Relaxed crystal structures

SnP2O7 (P63/m), relaxed in HSE06:
{"group": "P6_3/m", "cell": {"a": 5.066, "c": 12.669}, "sites": [["Sn", "2b", 0, 0, 0], ["P", "4f", "1/3", "2/3", 0.1265], ["O", "2c", "1/3", "2/3", 0.25], ["O", "12i", 0.2791, 0.3561, 0.0937]]}

SnP2O7 (P63/m), relaxed in HSE06:
{"group": "P6_3/m", "cell": {"a": 8.8, "c": 12.454}, "sites": [["Sn", "2b", 0, 0, 0], ["Sn", "4f", "1/3", "2/3", 0.0232], ["P", "12i", 0.0147, 0.3387, 0.6279], ["O", "6h", 0.3599, 0.291, 0.25], ["O", "12i", 0.0584, 0.8522, 0.0982], ["O", "12i", 0.1214, 0.6047, 0.1167], ["O", "12i", 0.1858, 0.4569, 0.5715]]}

SiAs2O7 (P63/m), relaxed in HSE06:
{"group": "P6_3/m", "cell": {"a": 4.862, "c": 12.609}, "sites": [["Si", "2b", 0, 0, 0], ["As", "4f", "1/3", "2/3", 0.1151], ["O", "2c", "1/3", "2/3", 0.25], ["O", "12i", 0.277, 0.3106, 0.0826]]}

HfAs2O7 (P63/m), relaxed in HSE06:
{"group": "P6_3/m", "cell": {"a": 5.472, "c": 13.402}, "sites": [["Hf", "2b", 0, 0, 0], ["As", "4f", "1/3", "2/3", 0.1228], ["O", "2c", "1/3", "2/3", 0.25], ["O", "12i", 0.2511, 0.3434, 0.0889]]}

HfAs2O7 (P21/c), relaxed in HSE06:
{"group": "P2_1/c", "cell": {"a": 5.527, "b": 13.39, "c": 10.412, "beta": 121.73}, "sites": [["Hf", "4e", 0.1143, 0.1506, 0.3442], ["As", "4e", 0.3008, 0.6899, 0.5635], ["As", "4e", 0.4092, 0.0231, 0.6909], ["O", "4e", 0.0671, 0.6776, 0.3812], ["O", "4e", 0.1501, 0.5283, 0.2036], ["O", "4e", 0.1742, 0.7428, 0.1485], ["O", "4e", 0.2957, 0.1193, 0.5732], ["O", "4e", 0.3435, 0.5682, 0.6304], ["O", "4e", 0.3842, 0.2286, 0.8989], ["O", "4e", 0.4145, 0.0606, 0.3452]]}

SnP2O7 (P21/c), relaxed in HSE06:
{"group": "P2_1/c", "cell": {"a": 5.088, "b": 12.82, "c": 9.54, "beta": 121.03}, "sites": [["Sn", "4e", 0.1197, 0.1478, 0.3389], ["P", "4e", 0.2881, 0.6934, 0.568], ["P", "4e", 0.3955, 0.0241, 0.6989], ["O", "4e", 0.0203, 0.6839, 0.3952], ["O", "4e", 0.1752, 0.5247, 0.2424], ["O", "4e", 0.2066, 0.7433, 0.174], ["O", "4e", 0.2445, 0.1098, 0.5724], ["O", "4e", 0.3468, 0.5771, 0.637], ["O", "4e", 0.4184, 0.2304, 0.9203], ["O", "4e", 0.4512, 0.0559, 0.3505]]}

SnP2O7 (P212121), relaxed in HSE06:
{"group": "P2_12_12_1", "cell": {"a": 8.225, "b": 8.194, "c": 8.298}, "sites": [["Sn", "4a", 0.0001, 0.0093, -0.0128], ["P", "4a", 0.3916, 0.3873, 0.4019], ["P", "4a", 0.6063, 0.6017, 0.618], ["O", "4a", 0.5314, 0.4595, 0.5122], ["O", "4a", 0.2299, 0.4348, 0.4727], ["O", "4a", 0.4185, 0.2059, 0.4037], ["O", "4a", 0.4108, 0.4558, 0.2353], ["O", "4a", 0.7852, 0.6027, 0.5825], ["O", "4a", 0.5293, 0.7612, 0.5703], ["O", "4a", 0.5714, 0.5599, 0.7912]]}

SnP2O7 (P21/c), relaxed in HSE06:
{"group": "P2_1/c", "cell": {"a": 5.116, "b": 6.702, "c": 15.815, "beta": 89.66}, "sites": [["Sn", "4e", 0.751, 0.9123, 0.1353], ["P", "4e", 0.2538, 0.1977, 0.0758], ["P", "4e", 0.2638, 0.5891, 0.1644], ["O", "4e", 0.97, 0.147, 0.0937], ["O", "4e", 0.0719, 0.7401, 0.1313], ["O", "4e", 0.1686, 0.4811, 0.2427], ["O", "4e", 0.2859, 0.4302, 0.0902], ["O", "4e", 0.3329, 0.1702, 0.9847], ["O", "4e", 0.4375, 0.0945, 0.1365], ["O", "4e", 0.5337, 0.6769, 0.1758]]}
